Relaxed point defects in Zn3GaAl5S2Se10 (C2)

Each is one defect in a periodic cell, named by the atoms that it adds and removes. Nearby atoms may have rearranged, and its site needn't be the most stable one. Unless it was free, the lattice is the bulk crystal's, which may come from another functional.

S in place of one Ga atom (Al15Ga2S7Se30Zn9, charge +1), relaxed in r2SCAN+rVV10:
63
Lattice="0 -10.7806 0 -5.2048 -5.3903 -10.3903 10.4429 -5.3903 -5.224" pbc="T T T"
S 3.5 -20.304 -14.718
Se 6.034 -17.431 -13.994
Al 1.741 -16.262 -13.813
Zn 4.376 -18.951 -13.018
Se -0.01 -14.868 -12.985
S 4.39 -13.41 -13.031
Se 2.53 -11.924 -12.222
Se 2.705 -17.447 -12.047
Al 0.836 -13.457 -11.285
S 5.236 -9.518 -11.305
Se -3.51 -9.495 -11.228
Zn 0.966 -8.116 -11.186
Se 5.158 -15.001 -11.128
Se 7.782 -12.034 -10.473
Se -0.909 -6.636 -10.473
Al 3.518 -10.566 -10.39
Se -0.805 -12.026 -10.339
Zn 6.034 -8.105 -9.66
Se 1.803 -14.88 -9.581
Zn -2.674 -13.502 -9.618
Al 6.148 -13.453 -9.501
S 1.768 -9.519 -9.529
Al -2.526 -8.086 -9.528
Se 4.303 -6.627 -8.819
Se 4.398 -12.015 -8.627
Al 8.658 -10.831 -8.598
Se -4.246 -6.56 -8.591
Al -0.009 -5.45 -8.599
Se 7.071 -14.895 -7.863
Se -1.8 -14.895 -7.753
Ga 2.615 -13.434 -7.801
Se -1.678 -9.485 -7.823
Se 6.865 -9.492 -7.778
Zn 2.613 -8.16 -7.82
Al 5.271 -16.224 -7.038
Se 0.831 -12.011 -6.998
Al -3.437 -10.87 -7
Se 9.539 -6.625 -7.019
Se 9.62 -12.022 -6.813
Se 0.959 -6.653 -6.845
Al -0.889 -13.465 -6.081
S 3.469 -9.521 -6.111
Al 7.791 -8.065 -6.135
Se 3.452 -14.898 -6.048
Zn 7.892 -13.508 -5.974
Zn -0.77 -8.098 -5.952
Al 10.412 -15.96 -5.258
Se 6.024 -12.044 -5.288
Al 1.744 -10.591 -5.207
Se 6.147 -6.654 -5.168
Se -2.531 -12.042 -5.13
Se 8.804 -9.625 -4.532
Zn 4.257 -8.109 -4.46
Se 0.045 -4.125 -4.363
Al 4.382 -13.462 -4.33
S 0.023 -9.512 -4.304
Se 2.527 -6.657 -3.575
Se 2.659 -12.007 -3.416
Se 5.295 -4.117 -2.664
Zn 0.876 -8.156 -2.589
Ga 0.882 -2.656 -2.616
Al 3.505 -5.454 -1.826
S 1.722 -9.519 -0.879

S in place of one Ga atom (Al15Ga2S7Se30Zn9, charge +2, atomic moments summing to 0.6 μB), loosely relaxed in r2SCAN+rVV10:
63
Lattice="0 -10.7806 0 -5.2048 -5.3903 -10.3903 10.4429 -5.3903 -5.224" pbc="T T T"
S 3.489 -20.292 -14.702
Se 6.055 -17.428 -13.927
S 4.375 -13.283 -13.054
Zn 4.371 -18.952 -13.013
Se 2.531 -11.924 -12.231
Se 2.674 -17.437 -12.111
Al 0.846 -13.453 -11.312
S 5.249 -9.507 -11.32
Zn 0.932 -8.09 -11.26
S -3.475 -14.916 -11.175
Se -3.484 -9.508 -11.204
Se 5.062 -15.204 -10.883
Se -0.922 -6.648 -10.474
Se 7.794 -12.057 -10.407
Al 3.548 -10.599 -10.419
Se -0.797 -12.039 -10.339
Zn 6.102 -8.041 -9.77
Se 1.779 -14.89 -9.605
S 1.77 -9.517 -9.624
Zn -2.645 -13.478 -9.544
Al -2.542 -8.083 -9.499
Al 6.163 -13.504 -9.449
Se 4.517 -17.048 -9.094
Se 4.4 -12.04 -8.638
Al 8.52 -10.717 -8.559
Se -4.255 -6.563 -8.594
Al -0.018 -5.453 -8.621
Se 7.254 -14.803 -7.801
Ga 2.618 -13.458 -7.834
Se 6.693 -9.405 -7.829
Se -1.801 -14.932 -7.721
Se -1.726 -9.452 -7.747
Zn 2.247 -8.421 -7.724
Al 5.416 -16.097 -7.075
Se 0.84 -12.04 -7.021
Se 9.533 -6.647 -7.013
Al -3.457 -10.876 -6.905
Se 0.994 -6.621 -6.839
Se 9.432 -11.681 -6.558
Al 7.78 -8.107 -6.178
Se 3.489 -14.928 -6.099
Al -0.849 -13.506 -6.084
S 3.435 -9.546 -6.124
Zn 7.838 -13.434 -5.86
Zn -0.746 -8.069 -5.914
Se 5.917 -12.032 -5.308
Al 10.384 -15.988 -5.234
Al 1.742 -10.681 -5.206
Se 6.131 -6.666 -5.234
Se -2.419 -12.039 -5.111
Se 8.893 -9.803 -4.748
Zn 4.236 -8.081 -4.499
Al 4.347 -13.499 -4.331
S 0.055 -9.535 -4.291
Se 0.007 -4.158 -4.315
Se 2.5 -6.626 -3.585
Al 6.958 -10.869 -3.512
Se 2.648 -12.043 -3.396
Se 5.229 -9.447 -2.662
Zn 1.246 -8.418 -2.682
Se 5.294 -4.151 -2.697
Ga 0.873 -2.685 -2.582
Al 3.513 -5.458 -1.806

S in place of one Al atom (Al14Ga3S7Se30Zn9, charge +3), loosely relaxed in r2SCAN+rVV10:
63
Lattice="0 -10.7806 0 -5.2048 -5.3903 -10.3903 10.4429 -5.3903 -5.224" pbc="T T T"
S 3.496 -20.403 -14.715
Se 3.549 -14.867 -14.748
Se 5.995 -17.457 -13.924
Al 1.736 -16.268 -13.803
Zn 4.298 -19.005 -13.005
Ga 4.368 -13.387 -13.007
Se 2.568 -11.973 -12.235
Se 2.685 -17.451 -12.026
Al 0.835 -13.421 -11.385
S 5.22 -9.547 -11.308
Se 5.174 -14.856 -11.238
Zn 0.929 -8.092 -11.164
Se -3.533 -9.438 -10.981
Se -0.869 -12.045 -10.45
Al -5.178 -16 -10.396
Al 3.485 -10.61 -10.419
Se -0.918 -6.541 -10.42
Zn -2.768 -13.407 -9.732
Se 1.8 -14.832 -9.634
Zn 6.021 -8.196 -9.645
Al 6.161 -13.433 -9.541
S 1.728 -9.56 -9.523
Al -2.524 -7.942 -9.39
Se 4.309 -6.688 -8.867
Se 4.431 -11.976 -8.613
Al 0.09 -5.415 -8.584
Al 8.775 -10.993 -8.463
Se -4.272 -6.525 -8.531
Se 7.068 -14.973 -7.955
Ga 2.643 -13.41 -7.864
Zn 2.611 -8.154 -7.897
Se -1.618 -9.458 -7.817
Se 7.069 -9.454 -7.806
Se -1.791 -14.748 -7.719
Se 0.748 -11.869 -7.199
Al 5.231 -16.242 -7.107
Al -3.471 -10.734 -7.06
Se 0.997 -6.647 -6.842
Se 9.566 -12.138 -6.617
S -0.872 -13.375 -6.203
S 3.362 -9.596 -6.193
Se 3.444 -14.865 -6.101
Al 7.871 -8.032 -6.084
Zn 7.821 -13.647 -5.95
Zn -0.773 -8.066 -5.957
Se 6.04 -12.041 -5.308
Se -2.454 -12.031 -5.205
Al 1.665 -10.597 -5.162
Se -2.6 -6.597 -5.198
Se 6.124 -6.633 -5.194
Zn 4.65 -8.461 -4.755
Al 4.379 -13.432 -4.369
S -0.009 -9.465 -4.29
Se 0.529 -4.623 -4.07
Se 2.599 -12.063 -3.458
Se 2.157 -6.318 -3.507
Se 5.236 -4.073 -2.664
Se 5.097 -9.514 -2.617
Zn 0.703 -8.187 -2.482
Ga 0.944 -2.744 -2.456
Se -0.849 -1.25 -1.834
Al 3.415 -5.242 -1.728
S 1.76 -9.532 -0.913

S in place of one Al atom (Al14Ga3S7Se30Zn9, charge +1), loosely relaxed in r2SCAN+rVV10:
63
Lattice="0 -10.7806 0 -5.2048 -5.3903 -10.3903 10.4429 -5.3903 -5.224" pbc="T T T"
Se 3.551 -14.888 -14.767
S 3.512 -20.294 -14.743
Al 1.725 -16.218 -13.787
Se 6.131 -12.009 -13.821
Zn 4.343 -18.957 -13.015
Ga 4.337 -13.421 -13.001
Se -0.031 -14.86 -12.917
Se 2.601 -11.906 -12.274
Se 2.702 -17.427 -12.036
Se 5.237 -14.871 -11.272
Al 0.936 -13.39 -11.3
S 5.236 -9.49 -11.296
Zn 0.99 -8.102 -11.179
Se 7.768 -12.013 -10.46
Se -0.808 -12.04 -10.378
Al 3.516 -10.588 -10.427
Se -0.963 -6.658 -10.387
Se 2.08 -14.742 -9.728
Zn -2.64 -13.532 -9.683
Zn 6.009 -8.108 -9.613
Al 6.109 -13.432 -9.517
S 1.768 -9.518 -9.529
Al -2.647 -8.118 -9.483
Se -4.369 -12.113 -8.759
Se 4.262 -6.632 -8.792
Se 4.463 -11.909 -8.598
Al 8.68 -10.839 -8.573
S -0.066 -5.549 -8.455
Se 7.024 -14.885 -7.879
Ga 2.67 -13.378 -7.891
Se -1.629 -9.519 -7.865
Zn 2.689 -8.204 -7.854
Se -1.88 -14.974 -7.676
Se 6.91 -9.473 -7.743
Al 5.237 -16.217 -7.025
Se 0.837 -12.014 -7.02
Al -3.425 -10.859 -7.022
Se 9.52 -6.613 -7.024
Se 0.823 -6.717 -6.788
Se 3.429 -14.848 -6.085
Al -0.843 -13.46 -6.057
S 3.421 -9.492 -6.075
Al 7.801 -8.045 -6.076
Zn 7.898 -13.498 -5.995
Zn -0.956 -8.225 -5.875
Se 6.032 -12.023 -5.267
Al 10.432 -15.99 -5.235
Se -2.543 -12.076 -5.158
Al 1.717 -10.617 -5.206
Se 6.124 -6.634 -5.154
Zn 4.286 -8.123 -4.405
Al 4.374 -13.445 -4.347
S 0.002 -9.553 -4.284
Se 0.061 -4.12 -4.348
Se 2.509 -6.674 -3.618
Se 2.658 -11.999 -3.403
Zn 0.863 -8.175 -2.586
Se 5.249 -4.072 -2.642
Ga 0.867 -2.638 -2.594
Al 3.473 -5.461 -1.851
Se -0.788 -6.664 -1.611
S 1.734 -9.557 -0.902
Se 1.664 -4.127 -0.842

S in place of one Al atom (Al14Ga3S7Se30Zn9, charge +2, atomic moments summing to 0.7 μB), relaxed in r2SCAN+rVV10:
63
Lattice="0 -10.7806 0 -5.2048 -5.3903 -10.3903 10.4429 -5.3903 -5.224" pbc="T T T"
Se 3.545 -14.866 -14.759
S 3.511 -20.379 -14.727
Se 5.986 -17.446 -13.968
Al 1.73 -16.244 -13.798
Se 6.142 -11.95 -13.786
Zn 4.316 -18.982 -13.013
Ga 4.351 -13.403 -13
Se 2.56 -11.981 -12.214
Se 2.687 -17.434 -12.035
Al 0.837 -13.419 -11.324
S 5.208 -9.546 -11.314
Se 5.19 -14.865 -11.244
Zn 0.941 -8.082 -11.168
Se -3.541 -9.437 -11.013
Se -0.882 -12.052 -10.412
Al 3.483 -10.603 -10.413
Se -0.922 -6.565 -10.423
Zn -2.757 -13.465 -9.681
Se 1.763 -14.81 -9.559
Al 6.177 -13.433 -9.55
Zn 5.96 -8.207 -9.618
S 1.749 -9.516 -9.536
Al -2.526 -7.973 -9.397
Se 4.297 -6.658 -8.84
Se 4.471 -11.975 -8.642
Al 0.009 -5.397 -8.564
Al 8.785 -10.965 -8.507
Se 7.086 -14.943 -7.944
Zn 2.61 -8.132 -7.874
Ga 2.665 -13.346 -7.811
Se -1.622 -9.496 -7.825
Se 7.055 -9.471 -7.8
Se -1.98 -14.919 -7.744
Se 0.932 -11.817 -7.158
Al 5.256 -16.216 -7.099
Al -3.469 -10.785 -7.064
Se 0.963 -6.644 -6.848
Se 9.585 -12.12 -6.666
S -1.116 -13.525 -6.181
Se 3.475 -14.863 -6.091
S 3.442 -9.494 -6.15
Al 7.882 -8.032 -6.108
Zn 7.837 -13.609 -5.959
Zn -0.765 -8.107 -5.967
Se 6.039 -12.036 -5.288
Se -2.57 -12.129 -5.201
Al 1.749 -10.605 -5.209
Se -2.584 -6.616 -5.217
Se 6.191 -6.588 -5.194
Zn 4.676 -8.359 -4.691
Al 4.39 -13.445 -4.348
S 0.037 -9.502 -4.321
Se 0.523 -4.581 -4.131
Se 2.167 -6.308 -3.521
Se 2.652 -12.037 -3.431
Se 5.105 -9.486 -2.589
Se 5.244 -4.091 -2.646
Zn 0.705 -8.195 -2.529
Ga 0.969 -2.726 -2.499
Se -0.846 -1.252 -1.869
Al 3.413 -5.269 -1.719
S 1.743 -9.524 -0.928
Al 0.019 -10.614 -0.034

Se in place of one Ga atom (Al15Ga2S6Se31Zn9, charge +3), loosely relaxed in r2SCAN+rVV10:
63
Lattice="0 -10.7806 0 -5.2048 -5.3903 -10.3903 10.4429 -5.3903 -5.224" pbc="T T T"
S 3.471 -20.268 -14.692
Se 6.06 -17.415 -13.92
Se 6.129 -11.892 -13.807
Zn 4.372 -18.932 -13.01
Se 4.365 -13.353 -13.024
Se 2.598 -11.872 -12.259
Se 2.674 -17.416 -12.117
Al 0.863 -13.458 -11.32
S 5.273 -9.486 -11.331
Zn 0.927 -8.072 -11.262
S -3.481 -14.914 -11.166
Se -3.489 -9.511 -11.194
Se 5.103 -15.267 -10.768
Se -0.947 -6.646 -10.476
Se 7.799 -12.056 -10.397
Al 3.593 -10.558 -10.387
Se -0.772 -12.045 -10.343
Zn 6.141 -8.027 -9.797
Se 1.788 -14.894 -9.611
S 1.773 -9.521 -9.647
Zn -2.639 -13.475 -9.537
Al -2.557 -8.081 -9.49
Al 6.19 -13.491 -9.398
Se 4.549 -17.029 -9.105
Se 4.407 -12.041 -8.632
Al 8.498 -10.669 -8.581
Al -0.016 -5.464 -8.626
Se 6.644 -9.401 -7.852
Se 7.295 -14.794 -7.775
Ga 2.615 -13.459 -7.838
Se -1.798 -14.943 -7.724
Se -1.744 -9.424 -7.725
Zn 2.177 -8.487 -7.698
Al 5.439 -16.067 -7.062
Se 0.836 -12.053 -7.023
Se 9.526 -6.645 -7.029
Al -3.424 -10.903 -6.889
Se 1 -6.63 -6.841
Se 9.379 -11.639 -6.538
Al 7.754 -8.093 -6.237
Se 3.485 -14.942 -6.11
Al -0.837 -13.527 -6.083
S 3.428 -9.564 -6.123
Zn -0.733 -8.067 -5.885
Zn 7.792 -13.42 -5.826
Al 10.341 -15.948 -5.273
Se 5.869 -12.032 -5.323
Al 1.742 -10.708 -5.201
Se 6.134 -6.667 -5.243
Se -2.377 -12.037 -5.098
Se 8.847 -9.876 -4.869
Zn 4.224 -8.07 -4.526
Al 4.334 -13.525 -4.329
S 0.059 -9.554 -4.284
Se 0.02 -4.172 -4.309
Se 2.499 -6.621 -3.584
Al 6.924 -10.903 -3.53
Se 2.65 -12.059 -3.388
Se 5.254 -9.418 -2.691
Zn 1.307 -8.461 -2.711
Se 5.305 -4.156 -2.686
Ga 0.875 -2.69 -2.576
Al 3.518 -5.462 -1.8

Se in place of one Ga atom (Al15Ga2S6Se31Zn9, charge +1), relaxed in r2SCAN+rVV10:
63
Lattice="0 -10.7806 0 -5.2048 -5.3903 -10.3903 10.4429 -5.3903 -5.224" pbc="T T T"
S 3.513 -20.309 -14.722
Se 6.029 -17.43 -13.99
Al 1.722 -16.274 -13.81
Zn 4.375 -18.955 -13.016
Se -0.015 -14.867 -12.98
Se 4.379 -13.426 -13.026
Se 2.46 -11.883 -12.189
Se 2.707 -17.447 -12.05
Al 0.81 -13.454 -11.268
S 5.226 -9.523 -11.302
Se -3.515 -9.491 -11.225
Zn 0.974 -8.118 -11.183
Se 5.184 -15.039 -11.086
Se 7.777 -12.038 -10.479
Se -0.887 -6.628 -10.483
Al 3.503 -10.554 -10.377
Se -0.824 -12.018 -10.334
Zn 6.029 -8.107 -9.66
Se 1.808 -14.877 -9.583
Zn -2.682 -13.498 -9.621
Al 6.157 -13.455 -9.485
S 1.759 -9.508 -9.509
Al -2.503 -8.078 -9.544
Se 4.298 -6.639 -8.803
Se 4.396 -12.017 -8.631
Al 8.661 -10.838 -8.605
Se -4.173 -6.512 -8.63
Al -0.002 -5.448 -8.598
Se 7.071 -14.903 -7.853
Se -1.792 -14.888 -7.756
Ga 2.617 -13.435 -7.799
Se -1.678 -9.482 -7.828
Se 6.867 -9.497 -7.786
Zn 2.611 -8.156 -7.799
Al 5.267 -16.229 -7.031
Se 0.833 -12.009 -7.001
Al -3.42 -10.883 -7
Se 9.625 -12.036 -6.831
Se 0.956 -6.644 -6.836
Al 7.782 -8.058 -6.151
Al -0.88 -13.467 -6.081
S 3.471 -9.526 -6.104
Se 3.446 -14.903 -6.047
Zn 7.897 -13.512 -5.973
Zn -0.772 -8.098 -5.959
Se 6.02 -12.052 -5.289
Al 1.743 -10.594 -5.207
Se 6.149 -6.655 -5.16
Se -2.525 -12.051 -5.127
Se 8.776 -9.648 -4.562
Zn 4.258 -8.111 -4.456
Se 0.048 -4.129 -4.365
Al 4.373 -13.463 -4.331
S 0.019 -9.516 -4.314
Se 2.534 -6.65 -3.583
Se 2.658 -12.005 -3.413
Se 5.288 -4.111 -2.665
Zn 0.878 -8.154 -2.611
Ga 0.882 -2.659 -2.618
Al 3.498 -5.448 -1.827
Se -0.899 -1.238 -1.794
S 1.736 -9.505 -0.899
Al -0.011 -10.557 -0.049

Se in place of one Al atom (Al14Ga3S6Se31Zn9, charge +3), loosely relaxed in r2SCAN+rVV10:
63
Lattice="0 -10.7806 0 -5.2048 -5.3903 -10.3903 10.4429 -5.3903 -5.224" pbc="T T T"
Se 3.553 -14.866 -14.753
S 3.507 -20.407 -14.719
Se 5.996 -17.461 -13.927
Al 1.74 -16.265 -13.803
Zn 4.304 -19.007 -13.007
Ga 4.358 -13.375 -13.014
Se 2.565 -11.96 -12.234
Se 2.686 -17.455 -12.03
Al 0.843 -13.418 -11.38
S 5.225 -9.541 -11.303
Se 5.149 -14.841 -11.245
Zn 0.936 -8.102 -11.165
Se -3.535 -9.45 -10.99
Al -5.169 -16.002 -10.406
Se -0.861 -12.046 -10.445
Se 7.837 -11.995 -10.421
Al 3.491 -10.605 -10.415
Se -0.918 -6.563 -10.445
Zn -2.761 -13.41 -9.732
Se 1.789 -14.835 -9.628
Zn 6.001 -8.167 -9.644
Al 6.151 -13.434 -9.546
S 1.736 -9.557 -9.516
Al -2.521 -7.955 -9.402
Se 4.283 -6.676 -8.856
Se 4.443 -11.968 -8.61
Al 0.069 -5.43 -8.603
Al 8.77 -10.997 -8.467
Se -4.269 -6.533 -8.542
Se 7.059 -14.969 -7.954
Ga 2.662 -13.412 -7.872
Zn 2.605 -8.149 -7.881
Se -1.835 -14.815 -7.769
Se -1.63 -9.466 -7.817
Se 7.07 -9.451 -7.818
Se 0.797 -11.85 -7.206
Al 5.224 -16.243 -7.101
Al -3.499 -10.722 -7.058
Se 0.981 -6.645 -6.846
Se 9.573 -12.138 -6.624
S 3.386 -9.582 -6.187
Se 3.443 -14.861 -6.098
Se -0.868 -13.399 -6.113
Al 7.874 -8.037 -6.093
Zn -0.782 -8.072 -5.962
Zn 7.834 -13.643 -5.944
Se 6.047 -12.041 -5.309
Al 1.688 -10.586 -5.167
Se 6.14 -6.627 -5.197
Se -2.558 -11.938 -5.134
Zn 4.662 -8.448 -4.744
Al 4.388 -13.434 -4.368
S 0 -9.471 -4.3
Se 0.545 -4.639 -4.062
Se 2.607 -12.063 -3.461
Se 2.176 -6.343 -3.506
Se 5.24 -4.08 -2.665
Se 5.102 -9.512 -2.612
Zn 0.705 -8.194 -2.491
Ga 0.953 -2.743 -2.456
Se -0.845 -1.253 -1.841
Al 3.42 -5.253 -1.728
S 1.764 -9.531 -0.922

Se in place of one Al atom (Al14Ga3S6Se31Zn9, charge +1), relaxed in r2SCAN+rVV10:
63
Lattice="0 -10.7806 0 -5.2048 -5.3903 -10.3903 10.4429 -5.3903 -5.224" pbc="T T T"
Se 3.549 -14.884 -14.764
S 3.516 -20.299 -14.73
Se 6.032 -17.457 -13.979
Al 1.73 -16.225 -13.782
Zn 4.343 -18.951 -13.006
Ga 4.353 -13.421 -13.005
Se -0.032 -14.868 -12.915
Se 2.604 -11.924 -12.257
Se 2.693 -17.433 -12.024
Se 5.221 -14.871 -11.261
Al 0.913 -13.385 -11.311
S 5.236 -9.495 -11.294
Zn 0.982 -8.135 -11.196
Se 7.783 -12.018 -10.461
Se -1.007 -6.732 -10.519
Se -0.815 -12.042 -10.366
Al 3.514 -10.582 -10.42
Se 2.095 -14.731 -9.709
Zn -2.688 -13.494 -9.661
Zn 6.011 -8.105 -9.618
Al 6.121 -13.433 -9.521
S 1.765 -9.524 -9.526
Al -2.65 -8.143 -9.505
Se 4.264 -6.642 -8.781
Se 4.463 -11.916 -8.599
Al 8.686 -10.831 -8.581
Se -4.299 -6.626 -8.606
Se -0.027 -5.471 -8.546
Se 7.031 -14.88 -7.877
Se -1.635 -9.517 -7.863
Ga 2.682 -13.363 -7.838
Zn 2.678 -8.212 -7.836
Se 6.907 -9.478 -7.749
Se -1.951 -14.886 -7.643
Al 5.243 -16.216 -7.027
Se 0.832 -12.009 -7.017
Al -3.436 -10.845 -7.015
Se 9.525 -6.615 -7.019
Se 0.911 -6.727 -6.74
Se 3.429 -14.858 -6.066
S 3.448 -9.521 -6.078
Al 7.802 -8.051 -6.083
Zn 7.901 -13.506 -5.985
Al -0.873 -13.426 -6.035
Zn -0.908 -8.203 -5.899
Se 6.038 -12.026 -5.264
Al 10.437 -15.989 -5.231
Al 1.728 -10.616 -5.204
Se 6.125 -6.643 -5.16
Se -2.56 -12.034 -5.133
Zn 4.285 -8.133 -4.415
Se 0.064 -4.11 -4.363
Al 4.385 -13.45 -4.338
S 0.008 -9.554 -4.292
Se 2.511 -6.686 -3.618
Se 2.656 -12.013 -3.407
Se 5.26 -4.109 -2.662
Zn 0.862 -8.183 -2.586
Ga 0.865 -2.649 -2.594
Al 3.475 -5.473 -1.854
Se -0.795 -6.671 -1.62
S 1.736 -9.542 -0.888
Se 1.649 -4.158 -0.855

Se in place of one Al atom (Al14Ga3S6Se31Zn9, charge +2, atomic moments summing to 0.6 μB), loosely relaxed in r2SCAN+rVV10:
63
Lattice="0 -10.7806 0 -5.2048 -5.3903 -10.3903 10.4429 -5.3903 -5.224" pbc="T T T"
Se 3.542 -14.869 -14.758
S 3.515 -20.375 -14.726
Se 6.011 -17.455 -13.948
Al 1.727 -16.244 -13.798
Zn 4.328 -18.979 -13.014
Ga 4.35 -13.395 -13.007
Se 2.562 -11.971 -12.22
Se 2.689 -17.439 -12.04
Al 0.838 -13.411 -11.33
S 5.223 -9.534 -11.309
Se 5.161 -14.849 -11.238
Zn 0.953 -8.101 -11.179
Se -3.547 -9.458 -11.029
Se -0.877 -12.051 -10.406
Al 3.494 -10.597 -10.419
Se -0.915 -6.601 -10.447
Se 7.823 -17.377 -10.318
Zn -2.745 -13.484 -9.678
Se 1.77 -14.824 -9.583
Zn 5.969 -8.167 -9.627
Al 6.167 -13.429 -9.548
S 1.753 -9.53 -9.538
Al -2.53 -7.994 -9.413
Se 4.274 -6.658 -8.832
Se 4.462 -11.971 -8.635
Se -4.293 -6.565 -8.57
Al 0.013 -5.426 -8.595
Al 8.779 -10.958 -8.511
Se 7.064 -14.935 -7.932
Zn 2.601 -8.148 -7.872
Se -1.953 -14.97 -7.786
Ga 2.676 -13.381 -7.836
Se -1.637 -9.5 -7.818
Se 7.044 -9.467 -7.809
Se 0.945 -11.818 -7.152
Al 5.242 -16.225 -7.092
Al -3.491 -10.77 -7.033
Se 0.961 -6.651 -6.858
Se 9.587 -12.113 -6.67
Se -0.99 -13.432 -6.15
S 3.44 -9.513 -6.151
Se 3.463 -14.864 -6.088
Al 7.872 -8.041 -6.108
Zn 7.843 -13.601 -5.953
Zn -0.769 -8.106 -5.97
Se 6.037 -12.035 -5.29
Al 1.75 -10.589 -5.178
Se -2.591 -6.62 -5.216
Se 6.182 -6.596 -5.193
Zn 4.638 -8.345 -4.681
Al 4.39 -13.446 -4.347
S 0.03 -9.496 -4.312
Se 0.508 -4.573 -4.16
Se 2.202 -6.354 -3.531
Se 2.641 -12.048 -3.429
Se 5.242 -4.102 -2.654
Se 5.105 -9.482 -2.589
Zn 0.725 -8.179 -2.526
Ga 0.948 -2.74 -2.508
Se -0.851 -1.256 -1.856
Al 3.413 -5.294 -1.734
S 1.743 -9.528 -0.934
Al 0.022 -10.612 -0.033

Zn in place of one S atom (Al15Ga3S5Se30Zn10, charge +2), relaxed in r2SCAN+rVV10:
63
Lattice="0 -10.7806 0 -5.2048 -5.3903 -10.3903 10.4429 -5.3903 -5.224" pbc="T T T"
Al 1.676 -16.199 -13.778
Se 6.081 -12.016 -13.832
Zn 4.144 -18.634 -13.458
Ga 4.291 -13.488 -13.017
Se -0.079 -14.847 -12.918
Se 2.602 -12 -12.214
Se 2.701 -17.41 -12.032
Zn 6.159 -10.416 -11.608
Al 0.845 -13.417 -11.267
Se 5.153 -14.896 -11.238
Se -3.542 -9.479 -11.205
Zn 0.989 -8.161 -11.194
Al 3.768 -10.63 -10.523
Se -0.892 -6.659 -10.46
Se 7.782 -12.069 -10.412
Se -0.805 -11.998 -10.322
Zn -2.649 -13.499 -9.69
S 2.023 -9.535 -9.647
Se 1.727 -14.878 -9.537
Al 6.084 -13.509 -9.477
Al -2.54 -8.062 -9.517
Zn 6.198 -7.882 -9.298
Se -4.354 -12.031 -8.796
Se 4.258 -6.644 -8.807
Se 4.42 -12.025 -8.599
Al -0.062 -5.488 -8.562
Al 8.71 -10.814 -8.549
Se 7.036 -14.94 -7.865
Ga 2.601 -13.43 -7.8
Se -1.682 -9.489 -7.84
Zn 2.637 -8.221 -7.813
Se -1.903 -14.879 -7.688
Se 6.872 -9.533 -7.706
Se 0.819 -11.99 -7.016
Al -3.481 -10.808 -7
Se 9.502 -6.624 -7.018
Al 5.211 -5.443 -7.007
Se 9.631 -12.081 -6.831
Se 0.976 -6.667 -6.839
Al -0.867 -13.438 -6.062
S 3.46 -9.537 -6.077
Al 7.783 -8.044 -6.052
Se 3.407 -14.882 -6.034
Zn 7.831 -13.494 -6.032
Zn -0.703 -8.155 -6.012
Al 10.401 -15.962 -5.265
Se 6.008 -12.023 -5.254
Se -2.529 -12.009 -5.155
Al 1.729 -10.603 -5.193
Se 6.101 -6.651 -5.149
S 8.641 -14.942 -4.362
Se 8.733 -9.535 -4.403
Zn 4.219 -8.11 -4.42
Se 0.046 -4.104 -4.354
Al 4.361 -13.453 -4.313
S -0.004 -9.526 -4.307
Se 2.499 -6.637 -3.57
Se 2.645 -11.997 -3.398
Se 5.271 -4.113 -2.662
Zn 0.871 -8.171 -2.606
Ga 0.875 -2.634 -2.584
Al 3.479 -5.443 -1.814
S 1.715 -9.541 -0.885

Zn in place of one S atom (Al15Ga3S5Se30Zn10, charge +4), loosely relaxed in r2SCAN+rVV10:
63
Lattice="0 -10.7806 0 -5.2048 -5.3903 -10.3903 10.4429 -5.3903 -5.224" pbc="T T T"
Se 6.037 -12.075 -13.946
Al 1.65 -16.197 -13.777
Zn 4.095 -18.566 -13.503
Ga 4.258 -13.506 -12.95
Se 2.494 -11.981 -12.246
Se 2.678 -17.394 -12.016
Al 0.737 -13.481 -11.305
Zn 0.893 -8.087 -11.282
Se 5.124 -14.912 -11.218
Se -0.944 -6.594 -10.493
Se 7.828 -12.141 -10.274
Se -0.82 -11.979 -10.348
Al 2.909 -11.017 -10.135
Zn -2.739 -13.403 -9.804
Se 1.814 -14.855 -9.592
Al -2.508 -8.116 -9.595
Al 5.991 -13.515 -9.476
S 1.734 -9.348 -9.503
Zn 6.294 -7.679 -9.11
Se -4.378 -11.989 -8.79
Se 4.239 -6.605 -8.778
Al 0.083 -5.505 -8.652
Se 4.348 -11.985 -8.535
Al 8.733 -10.717 -8.476
Se -1.677 -9.464 -7.851
Se 6.974 -14.886 -7.842
Se -1.672 -14.728 -7.849
Ga 2.547 -13.49 -7.708
Se 6.853 -9.493 -7.679
Zn 2.657 -8.141 -7.691
Se 0.822 -11.97 -6.996
Al -3.469 -10.787 -7.007
Se 9.486 -6.611 -7.018
Zn -3.088 -5.636 -7.046
Al 5.174 -5.414 -6.959
Se 9.627 -12.062 -6.814
Se 0.956 -6.598 -6.799
S 3.488 -9.537 -6.073
Se 3.369 -14.895 -5.961
Zn 7.817 -13.459 -6.013
Al -0.842 -13.388 -5.993
Zn -0.646 -8.194 -6.025
Al 7.774 -8.015 -6.015
Al 10.365 -15.87 -5.338
Se 5.992 -11.995 -5.274
Se -2.498 -11.936 -5.151
Al 1.754 -10.583 -5.172
Se 6.099 -6.619 -5.117
Se 8.714 -9.505 -4.361
Zn 4.225 -8.091 -4.427
S 8.626 -14.923 -4.349
Al 4.358 -13.414 -4.302
S -0.001 -9.534 -4.306
Se 0.062 -4.095 -4.347
Se 2.494 -6.63 -3.601
Se 2.645 -11.974 -3.375
Se 5.284 -4.108 -2.692
Se 5.054 -9.505 -2.553
Zn 0.854 -8.138 -2.645
Ga 0.877 -2.608 -2.581
Al 3.478 -5.428 -1.863
S 1.717 -9.519 -0.932
Se 1.651 -4.116 -0.851
